Relaxed crystal structures

Cs2AuClF8 (Immm), relaxed in r2SCAN:
{"group": "Immm", "cell": {"a": 5.513, "b": 6.743, "c": 12.256}, "sites": [["Cs", "4i", 0, 0, 0.2859], ["Au", "2b", 0, 0.5, 0.5], ["Cl", "2d", 0.5, 0, 0.5], ["F", "4h", 0, 0.2149, 0.5], ["F", "4j", 0.5, 0, 0.1579], ["F", "8l", 0, 0.3108, 0.1059]]}

CdAu2F8 (I4/m), relaxed in r2SCAN:
{"group": "I4/m", "cell": {"a": 7.372, "c": 6.04}, "sites": [["Cd", "2a", 0, 0, 0], ["Au", "4d", 0, 0.5, 0.25], ["F", "16i", 0.0565, 0.2443, 0.2416]]}

CdAu2F8 (P422), relaxed in r2SCAN:
{"group": "P422", "cell": {"a": 5.225, "c": 6.17}, "sites": [["Cd", "1c", 0.5, 0.5, 0], ["Au", "2g", 0, 0, 0.2345], ["F", "8p", 0.3155, 0.1926, 0.2282]]}

SrAu2F8 (I4/m), relaxed in r2SCAN:
{"group": "I4/m", "cell": {"a": 7.731, "c": 6.234}, "sites": [["Sr", "2a", 0, 0, 0], ["Au", "4d", 0, 0.5, 0.25], ["F", "16i", 0.0485, 0.2557, 0.2447]]}

CaAu2F8 (I4/m), relaxed in r2SCAN:
{"group": "I4/m", "cell": {"a": 7.483, "c": 6.08}, "sites": [["Ca", "2a", 0, 0, 0], ["Au", "4d", 0, 0.5, 0.25], ["F", "16i", 0.0509, 0.2475, 0.2413]]}

LiAuF4 (P-42c), relaxed in r2SCAN:
{"group": "P-42c", "cell": {"a": 6.158, "c": 5.929}, "sites": [["Li", "2b", 0.5, 0, 0.25], ["Au", "2e", 0, 0, 0], ["F", "8n", 0.3002, 0.0896, 0.0127]]}

LiAuF2 (P42/mcm), relaxed in r2SCAN:
{"group": "P4_2/mcm", "cell": {"a": 4.653, "c": 5.627}, "sites": [["Li", "2d", 0.5, 0.5, 0.25], ["Au", "2a", 0, 0, 0], ["F", "4i", 0.3084, 0.3084, 0]]}

LiAuF2 (P63/mmc), relaxed in r2SCAN:
{"group": "P6_3/mmc", "cell": {"a": 2.977, "c": 12.43}, "sites": [["Li", "2a", 0, 0, 0], ["Au", "2c", "1/3", "2/3", 0.25], ["F", "4f", "1/3", "2/3", 0.0838]]}

LiAuF4 (C2/m), relaxed in r2SCAN:
{"group": "C2/m", "cell": {"a": 7.113, "b": 6.406, "c": 3.48, "beta": 101.37}, "sites": [["Li", "2a", 0, 0, 0], ["Au", "2d", 0, 0.5, 0.5], ["F", "4h", 0, 0.1978, 0.5], ["F", "4i", 0.2752, 0, 0.0859]]}

LiMg2AuF8 (P1), relaxed in r2SCAN:
{"group": "P1", "cell": {"a": 7.482, "b": 6.486, "c": 3.08, "alpha": 90.12, "beta": 98.81, "gamma": 90.62}, "sites": [["Au", "1a", 0, 0, 0], ["Li", "1a", 0.0648, 0.4989, 0.5019], ["Mg", "1a", 0.499, -0.0002, 0.5244], ["Mg", "1a", 0.4978, 0.5005, 0.0324], ["F", "1a", 0.9952, 0.2979, 0.9882], ["F", "1a", 0.0117, 0.7023, -0.0018], ["F", "1a", 0.2263, 0.0141, 0.3976], ["F", "1a", 0.7707, 0.987, 0.6133], ["F", "1a", 0.5021, 0.1912, 0.0257], ["F", "1a", 0.4838, 0.8093, 1.0187], ["F", "1a", 0.3102, 0.492, 0.4825], ["F", "1a", 0.6586, 0.5096, 0.587]]}

BaAu2F8 (P-1), relaxed in r2SCAN:
{"group": "P-1", "cell": {"a": 5.548, "b": 6.536, "c": 6.567, "alpha": 60.82, "beta": 81.03, "gamma": 69.94}, "sites": [["Ba", "1a", 0, 0, 0], ["Au", "2i", 0.4962, 0.7445, 0.5181], ["F", "2i", 0.2083, 0.017, 0.336], ["F", "2i", 0.2139, 0.5317, 0.3076], ["F", "2i", 0.3407, 0.7502, 0.7996], ["F", "2i", 0.3516, 0.2474, 0.7707]]}

MgAu2F8 (P-1), relaxed in r2SCAN:
{"group": "P-1", "cell": {"a": 4.741, "b": 5.494, "c": 7.914, "alpha": 122.4, "beta": 103.68, "gamma": 86.92}, "sites": [["Mg", "1a", 0, 0, 0], ["Au", "1e", 0.5, 0.5, 0], ["Au", "1h", 0.5, 0.5, 0.5], ["F", "2i", 0.1888, 0.2101, 0.9081], ["F", "2i", 0.3013, 0.1383, 0.2587], ["F", "2i", 0.2421, 0.6714, 0.869], ["F", "2i", 0.3311, 0.6896, 0.3604]]}
